Relaxed structures: P63/mmc Pm(0001) on R-3m MgAl2Se4(0001)

13 cells of Pm(0001) on 12 of MgAl2Se4(0001), with [2-750] along [10-10]; the film is strained by +1.7% and +1.7% in the plane and −1.9% along its normal. The learned potential PET-MAD placed the film on the substrate, for up to three pairs of terminations. DFT then relaxed up to 6 Å on each side of the interface, with the rest of the substrate held and the rest of the film rigid, and the same atoms of each slab alone.

The strained slab of P63/mmc Pm(0001) alone (Pm52), relaxed in r2SCAN+rVV10:
52
Lattice="0 13.4205 0 -11.6225 -6.7102 0 0 0 22.4" pbc="T T F"
Pm -5.721 -3.053 7.005
Pm -9.279 -2.03 7.024
Pm -3.012 -0.466 7.016
Pm -6.606 0.541 7.018
Pm -10.174 1.581 6.987
Pm -0.355 2.096 7.021
Pm -3.934 3.134 6.989
Pm -7.497 4.169 7.026
Pm -11.087 5.192 7.024
Pm -1.243 5.72 7.023
Pm -4.81 6.749 7.024
Pm -8.382 7.779 6.989
Pm -2.13 9.304 7.005
Pm -9.872 -4.09 9.799
Pm -7.192 -1.506 9.815
Pm -10.768 -0.471 9.803
Pm -0.935 0.042 9.817
Pm -4.511 1.078 9.801
Pm -8.091 2.107 9.804
Pm -1.834 3.654 9.804
Pm -5.401 4.684 9.808
Pm -8.98 5.727 9.805
Pm -2.722 7.273 9.816
Pm -6.305 8.301 9.802
Pm -0.04 9.843 9.802
Pm -3.615 10.88 9.792
Pm -5.676 -3.042 12.791
Pm -9.252 -2.009 12.791
Pm -2.994 -0.461 12.791
Pm -6.57 0.572 12.791
Pm -10.146 1.604 12.791
Pm -0.312 2.12 12.791
Pm -3.888 3.152 12.791
Pm -7.464 4.185 12.791
Pm -11.04 5.217 12.791
Pm -1.206 5.733 12.791
Pm -4.782 6.766 12.791
Pm -8.358 7.798 12.791
Pm -2.1 9.347 12.791
Pm -7.781 -3.561 15.577
Pm -11.357 -2.529 15.577
Pm -5.099 -0.98 15.577
Pm -8.675 0.052 15.577
Pm -2.417 1.601 15.577
Pm -5.993 2.633 15.577
Pm -9.569 3.665 15.577
Pm -3.311 5.214 15.577
Pm -6.887 6.246 15.577
Pm -10.463 7.278 15.577
Pm -0.629 7.795 15.577
Pm -4.205 8.827 15.577
Pm -1.523 11.408 15.577
